Relaxed structures: Zn0.375Cd0.625Se/MgSe on MgSe(001)

Each layer is strained to the substrate's lattice, and an alloy is one quasirandom cell.

Bulk Zn0.375Cd0.625Se, strained in its (001) plane (Zn0.375Cd0.625Se), relaxed in r2SCAN+rVV10:
{"group": "Pm", "cell": {"a": 8.392, "b": 8.392, "c": 11.887, "beta": 90.0}, "sites": [["Cd", "1a", 0.4973, 0, 0.0679], ["Cd", "1b", 0.0035, 0.5, 0.0691], ["Cd", "1b", 0.4925, 0.5, 0.5567], ["Cd", "1b", 0.4958, 0.5, 0.0684], ["Cd", "2c", 0.2447, 0.2444, 0.8061], ["Cd", "2c", 0.7549, 0.2444, 0.3168], ["Cd", "2c", 0.7562, 0.2443, 0.8074], ["Se", "1a", 0.2365, 0, 0.944], ["Se", "1a", 0.2492, 0, 0.4378], ["Se", "1a", 0.7492, 0, 0.4539], ["Se", "1a", 0.7654, 0, 0.9493], ["Se", "1b", 0.2349, 0.5, 0.427], ["Se", "1b", 0.2496, 0.5, 0.9325], ["Se", "1b", 0.7498, 0.5, 0.9375], ["Se", "1b", 0.7627, 0.5, 0.4432], ["Se", "2c", 0.0015, 0.2501, 0.667], ["Se", "2c", 0.0137, 0.2359, 0.191], ["Se", "2c", 0.4864, 0.2499, 0.2021], ["Se", "2c", 0.4995, 0.2358, 0.6782], ["Zn", "1a", 0.0048, 0, 0.5566], ["Zn", "1a", 0.0056, 0, 0.0688], ["Zn", "1a", 0.4939, 0, 0.5573], ["Zn", "1b", 0.0052, 0.5, 0.5556], ["Zn", "2c", 0.2451, 0.2452, 0.3186]]}

A superlattice of the two layers (15 Cd, 24 Mg, 48 Se and 9 Zn atoms), relaxed in r2SCAN:
96
Lattice="8.3919 0 0 0 8.3919 0 0 0 35.6076" pbc="T T T"
Zn 0 0.061 0.742
Cd 4.196 0.05 0.784
Cd 4.196 4.147 0.78
Cd 0 4.159 0.757
Se 1.971 0.129 2.222
Se 6.421 0.129 2.222
Se 2.092 4.085 2.363
Se 6.3 4.085 2.363
Cd 2.047 6.347 3.722
Cd 6.345 6.347 3.722
Zn 2.055 2.064 3.753
Zn 6.337 2.064 3.753
Se 4.196 1.981 5.046
Se 0 2.099 5.178
Se 4.196 6.408 5.228
Se 0 6.293 5.363
Zn 0 0.045 6.591
Zn 4.196 0.047 6.573
Cd 4.196 4.146 6.594
Zn 0 4.152 6.606
Se 2.099 0.021 7.907
Se 6.293 0.021 7.907
Se 1.979 4.198 8.047
Se 6.413 4.198 8.047
Cd 2.047 2.058 9.574
Cd 6.345 2.058 9.574
Cd 2.046 6.358 9.584
Cd 6.345 6.358 9.584
Se 4.196 2.094 11.076
Se 4.196 6.299 11.127
Se 0 1.977 11.228
Se 0 6.439 11.282
Zn 0 0.047 12.737
Cd 4.196 0.029 12.703
Cd 0 4.182 12.681
Cd 4.196 4.167 12.686
Se 1.997 0.105 14.184
Se 6.394 0.105 14.184
Se 2.098 4.089 14.276
Se 6.294 4.089 14.276
Zn 2.076 2.072 15.678
Zn 6.316 2.072 15.678
Cd 2.077 6.319 15.685
Cd 6.315 6.319 15.685
Se 4.196 2.061 17.014
Se 0 2.084 17.063
Se 4.196 6.3 17.246
Se 0 6.292 17.294
Mg 0 0.05 18.641
Mg 4.196 0.045 18.62
Mg 0 4.13 18.628
Mg 4.196 4.125 18.578
Se 2.104 0.022 20.102
Se 6.288 0.022 20.102
Se 2.111 4.155 20.083
Se 6.281 4.155 20.083
Mg 2.101 6.28 21.535
Mg 6.291 6.28 21.535
Mg 2.102 2.094 21.6
Mg 6.29 2.094 21.6
Se 0 6.285 23.019
Se 4.196 6.285 23.025
Se 0 2.091 23.064
Se 4.196 2.091 23.071
Mg 0 4.2 24.519
Mg 4.196 4.201 24.52
Mg 0 8.373 24.52
Mg 4.196 8.372 24.521
Se 2.099 4.193 25.994
Se 6.293 4.193 25.994
Se 2.099 8.384 25.999
Se 6.293 8.384 25.999
Mg 2.103 2.096 27.474
Mg 6.289 2.096 27.474
Mg 2.103 6.286 27.471
Mg 6.289 6.286 27.471
Se 0 2.101 28.946
Se 0 6.286 28.932
Se 4.196 2.109 28.966
Se 4.196 6.279 28.953
Mg 0 4.203 30.419
Mg 0 8.381 30.402
Mg 4.196 8.382 30.416
Mg 4.196 4.203 30.463
Se 2.075 4.219 31.925
Se 6.317 4.219 31.925
Se 2.091 8.371 31.878
Se 6.301 8.371 31.878
Mg 2.074 2.08 33.337
Mg 6.318 2.08 33.337
Mg 2.074 6.317 33.416
Mg 6.318 6.317 33.416
Se 4.196 2.1 34.736
Se 0 2 34.834
Se 4.196 6.294 34.846
Se 0 6.409 34.945
